Relaxed structures: amorphous Si0.7Tb0.3O1.59N0.18 on GaN

The learned potential PET-MAD made the insulator by melting and quenching. DFT then relaxed each cell, the stacks only partly.

A periodic stack with two interfaces, and hydrogen caps where the channel is cut (Ga120H18N129O75Si30Tb13), relaxed in r2SCAN:
385
Lattice="9.5674 5.5237 0 -9.5674 5.5237 0 0 0 48.1868" pbc="T T T"
Ga 1.534 2.776 0.048
Ga -6.391 5.492 0.002
Ga 6.395 5.517 0.03
Ga 1.581 8.287 0.001
Ga -0.002 0.011 0.122
Ga -1.586 8.299 0.212
N -1.587 4.653 0.514
N 3.189 7.352 0.549
N 3.138 1.838 0.622
N -4.761 4.587 0.619
N 1.581 4.605 0.646
N 4.779 4.579 0.594
N -3.246 7.414 0.636
N -0.004 1.855 0.677
N 7.957 4.63 0.736
N 6.397 7.344 0.702
N 0.018 7.369 0.696
N 1.617 10.11 0.684
Ga -1.589 4.618 2.523
Ga -3.183 1.84 2.611
Ga -0.001 1.848 2.616
Ga 3.183 1.843 2.585
Ga -7.964 4.598 2.61
Ga -4.776 4.599 2.571
Ga 1.587 4.608 2.583
Ga 4.785 4.596 2.572
Ga 7.967 4.615 2.645
Ga -3.208 7.369 2.595
Ga 0.013 7.355 2.613
Ga 3.19 7.365 2.56
N 0 0 3.237
N -4.784 2.762 3.237
N -1.595 2.762 3.237
N 1.595 2.762 3.237
N 4.784 2.762 3.237
N -6.378 5.524 3.237
N -3.189 5.524 3.237
N 0 5.524 3.237
N 3.189 5.524 3.237
N 6.378 5.524 3.237
N -1.595 8.286 3.237
N 1.595 8.286 3.237
Ga 0 0 5.194
Ga -4.784 2.762 5.194
Ga -1.595 2.762 5.194
Ga 1.595 2.762 5.194
Ga 4.784 2.762 5.194
Ga -6.378 5.524 5.194
Ga -3.189 5.524 5.194
Ga 0 5.524 5.194
Ga 3.189 5.524 5.194
Ga 6.378 5.524 5.194
Ga -1.595 8.286 5.194
Ga 1.595 8.286 5.194
N -3.189 1.841 5.835
N 0 1.841 5.835
N 3.189 1.841 5.835
N -7.973 4.603 5.835
N -4.784 4.603 5.835
N -1.595 4.603 5.835
N 1.595 4.603 5.835
N 4.784 4.603 5.835
N 7.973 4.603 5.835
N -3.189 7.365 5.835
N 0 7.365 5.835
N 3.189 7.365 5.835
Ga -3.189 1.841 7.792
Ga 0 1.841 7.792
Ga 3.189 1.841 7.792
Ga -7.973 4.603 7.792
Ga -4.784 4.603 7.792
Ga -1.595 4.603 7.792
Ga 1.595 4.603 7.792
Ga 4.784 4.603 7.792
Ga 7.973 4.603 7.792
Ga -3.189 7.365 7.792
Ga 0 7.365 7.792
Ga 3.189 7.365 7.792
N 0 0 8.432
N -4.784 2.762 8.432
N -1.595 2.762 8.432
N 1.595 2.762 8.432
N 4.784 2.762 8.432
N -6.378 5.524 8.432
N -3.189 5.524 8.432
N 0 5.524 8.432
N 3.189 5.524 8.432
N 6.378 5.524 8.432
N -1.595 8.286 8.432
N 1.595 8.286 8.432
Ga 0 0 10.389
Ga -4.784 2.762 10.389
Ga -1.595 2.762 10.389
Ga 1.595 2.762 10.389
Ga 4.784 2.762 10.389
Ga -6.378 5.524 10.389
Ga -3.189 5.524 10.389
Ga 0 5.524 10.389
Ga 3.189 5.524 10.389
Ga 6.378 5.524 10.389
Ga -1.595 8.286 10.389
Ga 1.595 8.286 10.389
N -3.189 1.841 11.029
N 0 1.841 11.029
N 3.189 1.841 11.029
N -7.973 4.603 11.029
N -4.784 4.603 11.029
N -1.595 4.603 11.029
N 1.595 4.603 11.029
N 4.784 4.603 11.029
N 7.973 4.603 11.029
N -3.189 7.365 11.029
N 0 7.365 11.029
N 3.189 7.365 11.029
H -3.189 1.841 12.049
H 0 1.841 12.049
H 3.189 1.841 12.049
H -7.973 4.603 12.049
H -1.595 4.603 12.049
H 4.784 4.603 12.049
H -3.189 7.365 12.049
H 0 7.365 12.049
H 3.189 7.365 12.049
H -3.189 1.841 16.009
H 0 1.841 16.009
H 3.189 1.841 16.009
H -7.973 4.603 16.009
H -1.595 4.603 16.009
H 4.784 4.603 16.009
H -3.189 7.365 16.009
H 0 7.365 16.009
H 3.189 7.365 16.009
N -3.189 1.841 17.029
N 0 1.841 17.029
N 3.189 1.841 17.029
N -7.973 4.603 17.029
N -4.784 4.603 17.029
N -1.595 4.603 17.029
N 1.595 4.603 17.029
N 4.784 4.603 17.029
N 7.973 4.603 17.029
N -3.189 7.365 17.029
N 0 7.365 17.029
N 3.189 7.365 17.029
Ga 0 0 17.669
Ga -4.784 2.762 17.669
Ga -1.595 2.762 17.669
Ga 1.595 2.762 17.669
Ga 4.784 2.762 17.669
Ga -6.378 5.524 17.669
Ga -3.189 5.524 17.669
Ga 0 5.524 17.669
Ga 3.189 5.524 17.669
Ga 6.378 5.524 17.669
Ga -1.595 8.286 17.669
Ga 1.595 8.286 17.669
N 0 0 19.626
N -4.784 2.762 19.626
N -1.595 2.762 19.626
N 1.595 2.762 19.626
N 4.784 2.762 19.626
N -6.378 5.524 19.626
N -3.189 5.524 19.626
N 0 5.524 19.626
N 3.189 5.524 19.626
N 6.378 5.524 19.626
N -1.595 8.286 19.626
N 1.595 8.286 19.626
Ga -3.189 1.841 20.266
Ga 0 1.841 20.266
Ga 3.189 1.841 20.266
Ga -7.973 4.603 20.266
Ga -4.784 4.603 20.266
Ga -1.595 4.603 20.266
Ga 1.595 4.603 20.266
Ga 4.784 4.603 20.266
Ga 7.973 4.603 20.266
Ga -3.189 7.365 20.266
Ga 0 7.365 20.266
Ga 3.189 7.365 20.266
N -3.189 1.841 22.223
N 0 1.841 22.223
N 3.189 1.841 22.223
N -7.973 4.603 22.223
N -4.784 4.603 22.223
N -1.595 4.603 22.223
N 1.595 4.603 22.223
N 4.784 4.603 22.223
N 7.973 4.603 22.223
N -3.189 7.365 22.223
N 0 7.365 22.223
N 3.189 7.365 22.223
Ga 0 0 22.863
Ga -4.784 2.762 22.863
Ga -1.595 2.762 22.863
Ga 1.595 2.762 22.863
Ga 4.784 2.762 22.863
Ga -6.378 5.524 22.863
Ga -3.189 5.524 22.863
Ga 0 5.524 22.863
Ga 3.189 5.524 22.863
Ga 6.378 5.524 22.863
Ga -1.595 8.286 22.863
Ga 1.595 8.286 22.863
N 0 0 24.82
N -4.784 2.762 24.82
N -1.595 2.762 24.82
N 1.595 2.762 24.82
N 4.784 2.762 24.82
N -6.378 5.524 24.82
N -3.189 5.524 24.82
N 0 5.524 24.82
N 3.189 5.524 24.82
N 6.378 5.524 24.82
N -1.595 8.286 24.82
N 1.595 8.286 24.82
Ga -1.585 4.6 25.448
Ga 0.001 7.359 25.446
Ga 6.373 7.364 25.43
Ga 0.014 1.831 25.459
Ga 3.202 1.853 25.5
Ga -7.976 4.607 25.459
Ga -4.785 4.6 25.473
Ga 1.593 4.601 25.504
Ga 4.777 4.605 25.452
Ga 7.972 4.607 25.468
Ga -3.203 7.377 25.47
Ga 3.195 7.366 25.484
N 0.037 1.787 27.384
N -4.765 4.601 27.444
N -1.571 4.576 27.396
N 4.773 4.64 27.361
N -3.209 7.387 27.436
N -0.008 7.357 27.381
N 6.375 7.357 27.351
N 1.579 10.133 27.399
N 1.578 4.607 27.471
N 7.949 4.594 27.465
N -6.312 7.394 27.45
N 3.207 7.4 27.454
Ga -1.548 2.715 27.949
Ga -6.391 5.546 28.043
Ga -3.156 5.524 27.975
Ga 6.344 5.535 27.989
Ga -1.608 8.259 27.996
Ga 1.594 8.295 27.999
Ga 1.614 2.739 28.134
Ga -4.734 2.757 28.062
Ga -0.015 5.52 28.075
Ga 3.191 5.531 28.125
Ga -0.007 11.026 28.087
Ga 4.797 2.855 28.167
O -1.597 2.228 29.694
O -6.468 5.263 29.835
O -2.911 5.629 29.812
O 1.588 2.369 29.859
O -4.216 2.814 29.947
O 5.14 3.473 29.881
O -1.389 8.033 29.949
O 1.287 8.186 29.851
N 3.349 5.588 29.967
O -0.25 5.73 29.954
O 6.134 5.834 29.952
O -0.051 10.466 29.959
Si -2.948 1.856 30.444
Si -0.032 8.918 30.508
Si 4.748 4.892 30.559
Si -1.648 6.322 30.605
Tb -4.876 4.777 31.086
Tb -8.06 6.332 31.19
Tb 1.71 6.295 31.254
O -4.597 6.831 31.572
O -2.627 1.932 31.996
O 0.093 8.746 32.08
O 4.833 5.121 32.176
N -1.914 6.365 32.241
O 0.744 4.862 32.491
O -6.511 5.143 32.6
Si -3.487 6.805 32.7
O 1.088 1.868 32.995
N 2.665 6.381 33.489
O -3.209 8.162 33.509
Si -2.705 1.885 33.638
Si 4.287 5.912 33.556
O -4.241 5.705 33.844
O 5.241 7.231 33.813
Si 1.323 5.345 33.901
Tb -0.958 8.085 33.915
Si -5.888 5.748 33.953
O 7.7 6.094 34.158
Si 1.742 2.33 34.346
O -2.177 3.212 34.315
O -6.198 7.351 34.3
N 0.27 6.381 34.814
N 1.595 3.918 34.921
O 4.508 5.007 34.858
O 0.223 10.099 35.125
O -6.648 4.922 35.191
Tb 5.378 3.213 35.289
Tb -1.337 4.828 35.408
Si 8.231 5.276 35.474
O -2.128 9.404 35.517
O 1.158 1.373 35.587
Si -8.085 5.334 35.868
Tb 2.101 7.244 36.007
O -2.496 6.603 36.185
Si 1.563 4.105 36.688
O 8.33 6.139 36.793
O -0.083 3.913 36.974
O -4.813 7.429 37.035
O -4.067 4.74 37.071
O 2.235 5.494 37.065
Si -3.597 6.297 37.27
O -8.029 5.159 37.5
N 2.17 2.819 37.599
O 1.011 8.194 37.586
O 3.463 8.761 37.685
Tb 0.057 1.893 37.92
Si -4.577 3.578 38.104
Si 3.563 2.252 38.194
O -3.517 2.451 38.369
Si 1.946 9.224 38.351
O -6.053 6.282 38.889
O -3.379 6.396 38.891
O 4.303 3.16 39.331
O -4.622 4.28 39.709
Si -4.71 5.913 39.725
O -0.635 2.788 39.817
O 2.144 9.31 39.932
Tb -2.949 2.72 40.499
Si 4.786 2.852 40.843
O -3.234 8.702 40.98
O -4.839 6.712 41.111
Si -0.235 3.214 41.352
O 1.187 3.966 41.73
O 5.725 6.722 41.656
O -1.561 4.062 41.767
O 3.843 3.66 41.865
O -0.906 9.077 41.911
O -0.14 1.717 41.999
Tb 2.948 9.121 42.032
Si -2.411 8.697 42.376
O -4.198 3.567 42.483
Si 2.447 3.434 42.62
N -8.27 4.967 42.826
O 2.303 1.872 42.924
Si 5.288 7.476 43.007
O 1.246 7.899 43.047
Si 0.261 9.194 43.014
Si 0.898 1.039 43.07
O -2.389 7.305 43.266
O 6.462 4.237 43.366
Tb -2.64 5.07 43.547
O 3.742 7.336 43.464
O 2.527 4.171 44.106
O -4.704 5.922 44.135
O 6.391 7.272 44.194
O -0.75 4.062 44.434
O 0.239 1.501 44.483
O -0.527 9.24 44.451
Tb 1.899 6.634 44.857
Tb -3.076 8.806 45.176
Si -0.312 2.792 45.285
Si -5.015 6.317 45.636
Si 2.857 3.64 45.661
Si 6.499 7.15 45.807
N 4.245 2.616 46.017
Si -0.021 9.288 45.981
O 1.356 3.037 46.239
N -1.584 2.348 46.34
O 3.166 5.109 46.32
O 6.425 5.544 46.311
O 0.506 5.9 46.302
O 1.373 8.463 46.276
O -6.192 5.522 46.386
O -3.509 6.13 46.352
O 5.195 7.931 46.406
O 0.071 10.768 46.532
O -1.349 8.495 46.58
Ga 0.049 5.591 48.011
Ga 4.691 2.746 48.096
Ga -3.214 5.581 48.118
Ga -4.729 2.74 48.168
Ga -1.605 2.752 48.173
Ga 3.174 5.489 48.171

A periodic stack with two interfaces, and hydrogen caps where the channel is cut (Ga120H18N129O75Si30Tb13), relaxed in r2SCAN:
385
Lattice="9.5674 5.5237 0 -9.5674 5.5237 0 0 0 47.5525" pbc="T T T"
Ga -6.37 5.52 0.017
Ga -1.561 8.304 0.042
Ga -4.764 2.771 0.075
Ga -9.543 5.52 0.058
Ga -4.751 8.257 0.096
Ga -1.558 2.761 0.165
Ga -3.13 5.517 0.247
N 0.054 1.832 0.646
N 1.62 4.583 0.618
N 4.849 4.598 0.581
N 7.94 4.64 0.562
N 0.008 7.323 0.585
N 3.216 7.323 0.601
N -7.945 4.59 0.693
N -4.777 4.605 0.672
N -1.521 4.609 0.714
N -6.338 7.336 0.664
N 6.375 7.333 0.664
N -3.138 7.393 0.736
Ga 0.02 1.84 2.594
Ga -7.967 4.599 2.608
Ga -4.796 4.602 2.623
Ga -1.569 4.607 2.634
Ga 1.597 4.601 2.558
Ga 4.799 4.615 2.553
Ga 7.955 4.616 2.554
Ga 6.373 7.347 2.597
Ga -6.379 7.361 2.597
Ga -3.183 7.381 2.647
Ga 0.002 7.351 2.561
Ga 3.188 7.354 2.567
N 0 0 3.237
N -4.784 2.762 3.237
N -1.595 2.762 3.237
N 1.595 2.762 3.237
N 4.784 2.762 3.237
N -6.378 5.524 3.237
N -3.189 5.524 3.237
N 0 5.524 3.237
N 3.189 5.524 3.237
N 6.378 5.524 3.237
N -1.595 8.286 3.237
N 1.595 8.286 3.237
Ga 0 0 5.194
Ga -4.784 2.762 5.194
Ga -1.595 2.762 5.194
Ga 1.595 2.762 5.194
Ga 4.784 2.762 5.194
Ga -6.378 5.524 5.194
Ga -3.189 5.524 5.194
Ga 0 5.524 5.194
Ga 3.189 5.524 5.194
Ga 6.378 5.524 5.194
Ga -1.595 8.286 5.194
Ga 1.595 8.286 5.194
N -3.189 1.841 5.835
N 0 1.841 5.835
N 3.189 1.841 5.835
N -7.973 4.603 5.835
N -4.784 4.603 5.835
N -1.595 4.603 5.835
N 1.595 4.603 5.835
N 4.784 4.603 5.835
N 7.973 4.603 5.835
N -3.189 7.365 5.835
N 0 7.365 5.835
N 3.189 7.365 5.835
Ga -3.189 1.841 7.792
Ga 0 1.841 7.792
Ga 3.189 1.841 7.792
Ga -7.973 4.603 7.792
Ga -4.784 4.603 7.792
Ga -1.595 4.603 7.792
Ga 1.595 4.603 7.792
Ga 4.784 4.603 7.792
Ga 7.973 4.603 7.792
Ga -3.189 7.365 7.792
Ga 0 7.365 7.792
Ga 3.189 7.365 7.792
N 0 0 8.432
N -4.784 2.762 8.432
N -1.595 2.762 8.432
N 1.595 2.762 8.432
N 4.784 2.762 8.432
N -6.378 5.524 8.432
N -3.189 5.524 8.432
N 0 5.524 8.432
N 3.189 5.524 8.432
N 6.378 5.524 8.432
N -1.595 8.286 8.432
N 1.595 8.286 8.432
Ga 0 0 10.389
Ga -4.784 2.762 10.389
Ga -1.595 2.762 10.389
Ga 1.595 2.762 10.389
Ga 4.784 2.762 10.389
Ga -6.378 5.524 10.389
Ga -3.189 5.524 10.389
Ga 0 5.524 10.389
Ga 3.189 5.524 10.389
Ga 6.378 5.524 10.389
Ga -1.595 8.286 10.389
Ga 1.595 8.286 10.389
N -3.189 1.841 11.029
N 0 1.841 11.029
N 3.189 1.841 11.029
N -7.973 4.603 11.029
N -4.784 4.603 11.029
N -1.595 4.603 11.029
N 1.595 4.603 11.029
N 4.784 4.603 11.029
N 7.973 4.603 11.029
N -3.189 7.365 11.029
N 0 7.365 11.029
N 3.189 7.365 11.029
H -3.189 1.841 12.049
H 0 1.841 12.049
H 3.189 1.841 12.049
H -7.973 4.603 12.049
H -1.595 4.603 12.049
H 4.784 4.603 12.049
H -3.189 7.365 12.049
H 0 7.365 12.049
H 3.189 7.365 12.049
H -3.189 1.841 16.009
H 0 1.841 16.009
H 3.189 1.841 16.009
H -7.973 4.603 16.009
H -1.595 4.603 16.009
H 4.784 4.603 16.009
H -3.189 7.365 16.009
H 0 7.365 16.009
H 3.189 7.365 16.009
N -3.189 1.841 17.029
N 0 1.841 17.029
N 3.189 1.841 17.029
N -7.973 4.603 17.029
N -4.784 4.603 17.029
N -1.595 4.603 17.029
N 1.595 4.603 17.029
N 4.784 4.603 17.029
N 7.973 4.603 17.029
N -3.189 7.365 17.029
N 0 7.365 17.029
N 3.189 7.365 17.029
Ga 0 0 17.669
Ga -4.784 2.762 17.669
Ga -1.595 2.762 17.669
Ga 1.595 2.762 17.669
Ga 4.784 2.762 17.669
Ga -6.378 5.524 17.669
Ga -3.189 5.524 17.669
Ga 0 5.524 17.669
Ga 3.189 5.524 17.669
Ga 6.378 5.524 17.669
Ga -1.595 8.286 17.669
Ga 1.595 8.286 17.669
N 0 0 19.626
N -4.784 2.762 19.626
N -1.595 2.762 19.626
N 1.595 2.762 19.626
N 4.784 2.762 19.626
N -6.378 5.524 19.626
N -3.189 5.524 19.626
N 0 5.524 19.626
N 3.189 5.524 19.626
N 6.378 5.524 19.626
N -1.595 8.286 19.626
N 1.595 8.286 19.626
Ga -3.189 1.841 20.266
Ga 0 1.841 20.266
Ga 3.189 1.841 20.266
Ga -7.973 4.603 20.266
Ga -4.784 4.603 20.266
Ga -1.595 4.603 20.266
Ga 1.595 4.603 20.266
Ga 4.784 4.603 20.266
Ga 7.973 4.603 20.266
Ga -3.189 7.365 20.266
Ga 0 7.365 20.266
Ga 3.189 7.365 20.266
N -3.189 1.841 22.223
N 0 1.841 22.223
N 3.189 1.841 22.223
N -7.973 4.603 22.223
N -4.784 4.603 22.223
N -1.595 4.603 22.223
N 1.595 4.603 22.223
N 4.784 4.603 22.223
N 7.973 4.603 22.223
N -3.189 7.365 22.223
N 0 7.365 22.223
N 3.189 7.365 22.223
Ga 0 0 22.863
Ga -4.784 2.762 22.863
Ga -1.595 2.762 22.863
Ga 1.595 2.762 22.863
Ga 4.784 2.762 22.863
Ga -6.378 5.524 22.863
Ga -3.189 5.524 22.863
Ga 0 5.524 22.863
Ga 3.189 5.524 22.863
Ga 6.378 5.524 22.863
Ga -1.595 8.286 22.863
Ga 1.595 8.286 22.863
N 0 0 24.82
N -4.784 2.762 24.82
N -1.595 2.762 24.82
N 1.595 2.762 24.82
N 4.784 2.762 24.82
N -6.378 5.524 24.82
N -3.189 5.524 24.82
N 0 5.524 24.82
N 3.189 5.524 24.82
N 6.378 5.524 24.82
N -1.595 8.286 24.82
N 1.595 8.286 24.82
Ga -1.583 4.613 25.416
Ga -3.2 7.386 25.42
Ga 6.36 7.355 25.418
Ga 0.022 1.81 25.491
Ga -7.979 4.625 25.522
Ga -4.821 4.6 25.472
Ga 1.613 4.6 25.472
Ga 4.778 4.603 25.47
Ga 7.977 4.621 25.46
Ga -6.376 7.36 25.472
Ga -0.005 7.388 25.474
Ga 3.175 7.354 25.468
N -3.228 1.881 27.362
N 3.168 1.855 27.359
N 1.593 4.614 27.405
N 4.771 4.619 27.382
N 7.941 4.661 27.356
N -3.234 7.348 27.357
N -0.056 7.433 27.429
N 3.148 7.355 27.403
N -0.025 1.791 27.516
N -4.847 4.609 27.482
N -1.596 4.619 27.474
N -8.002 4.663 27.467
Ga -1.616 2.735 27.787
Ga -3.242 5.536 27.788
Ga 6.346 5.54 28.037
Ga 0.045 5.583 28.02
Ga 1.589 8.325 28.026
Ga 4.734 8.273 28.021
Ga -1.691 8.354 28.015
Ga 1.598 2.773 28.065
Ga 4.765 2.789 28.065
Ga 3.187 5.503 28.122
Ga -6.454 5.634 28.259
Ga -0.07 10.942 28.29
O -2.462 8.65 29.622
O 4.409 2.804 29.811
O 0.443 5.773 29.758
O 1.763 8.609 29.842
O 1.722 2.704 29.858
O 3.534 5.685 29.924
N 6.354 5.778 29.918
O 4.774 8.057 29.861
N -6.391 5.889 30.132
N -0.466 10.315 30.116
Si 3.115 2.071 30.452
Si 7.362 4.49 30.485
Si 4.888 6.489 30.492
Si 0.575 9.16 30.824
Si -0.262 6.18 31.117
O -1.722 5.494 31.17
Tb -5.947 4.016 31.274
O -0.36 7.848 31.328
O 3.113 2.802 31.966
O 6.991 4.223 32.035
O -4.138 4.718 32.046
O 4.495 6.609 32.036
O 1.44 9.383 32.209
Tb 2.823 5.243 32.421
Si -2.868 5.6 32.363
O 0.706 5.876 32.38
O -3.161 7.184 32.438
Si -2.993 8.624 33.156
Si 3.558 2.649 33.557
Tb 0.455 7.898 33.605
O 5.029 3.387 33.675
O -2.138 5.183 33.74
O -6.223 6.645 33.93
O 2.511 6.845 34.074
O 2.563 3.758 34.258
N -1.769 8.614 34.313
N -1.985 2.541 34.752
O 0.487 9.819 34.901
Si -1.946 4.147 34.979
Tb -7.606 5.893 35.341
Si -1.085 9.683 35.399
Si 2.884 7.142 35.59
O 4.053 8.254 35.744
O 0.434 1.835 35.773
O -0.723 4.871 35.841
Si -1.217 1.686 35.908
O 7.965 5.603 35.886
O -3.301 4.527 36.005
O 1.396 7.592 36.174
Tb 1.439 3.756 36.318
O -5.72 5.176 36.442
Si -4.702 3.903 36.538
O 3.227 5.808 36.49
O 2.886 1.975 36.79
O -0.913 8.752 36.801
Tb -2.021 6.22 37.27
Si 0.552 8.349 37.358
O -1.402 2.218 37.497
Si -5.57 6.54 37.467
O -4.042 6.921 37.555
O 1.498 9.581 37.785
O -4.575 3.44 38.089
Si 3.557 5.778 38.106
O 0.838 4.737 38.25
O 5.002 6.405 38.422
O 3.477 4.228 38.491
O -0.001 7.246 38.452
O -1.922 4.648 38.631
Si -1.573 3.124 38.809
O -6.207 5.819 38.795
O 2.438 6.639 38.917
O 0.79 0.697 38.966
Si -7.627 5.044 39.029
Si 0.902 6.039 39.164
Si 5.299 7.809 39.18
O -2.752 2.389 39.727
O -0.402 2.883 39.959
Si 3.427 3.608 40.009
Si 0.807 1.809 40.137
O 2.235 2.536 40.129
O 4.837 3.02 40.304
O 2.012 9.826 40.406
O 4.445 7.861 40.524
N 0.538 6.031 40.87
O 3.02 4.802 41.068
O -2.278 6.306 41.061
O 0.547 1.183 41.592
Si 1.926 5.713 41.821
Si -0.899 6.595 41.802
Tb -3.632 7.802 41.941
Si 4.062 7.878 42.068
Tb -7.07 5.465 42.16
O 2.575 7.145 42.234
Tb -1.336 2.329 42.254
O -1.035 8.168 42.31
N -5.679 3.744 42.91
O 7.498 5.823 42.915
O 4.889 6.64 42.948
O -5.673 7.011 42.94
O -0.716 5.742 43.187
O 1.76 5.1 43.371
O 5.624 4.086 43.453
O -0.026 3.255 43.601
O -2.947 3.028 43.711
Si 6.028 5.636 43.659
O 1.19 10.172 43.669
O -3.203 6.771 43.824
Tb -0.945 9.618 43.925
Si 0.205 4.754 44.087
Tb -4.445 4.878 44.281
Tb 3.401 3.26 44.361
Tb 3.036 7.119 44.596
Si -3.032 2.309 45.175
Si 1.63 10.055 45.245
N 6.359 6.104 45.309
Si -3.109 7.279 45.32
O 0.227 5.272 45.601
O 2.009 2.651 45.727
O -4.54 2.896 45.724
O -6.508 5.284 45.657
O 3.407 5.319 45.658
O -1.847 8.262 45.676
N 1.668 8.43 45.669
O -4.505 8.028 45.791
O 0.223 10.744 45.804
O -1.772 2.885 45.947
O -3.094 5.791 46.006
Ga 6.36 5.578 47.295
Ga 0.041 5.462 47.434
Ga 1.644 2.743 47.467
Ga 3.22 5.446 47.485
Ga 1.606 8.266 47.526
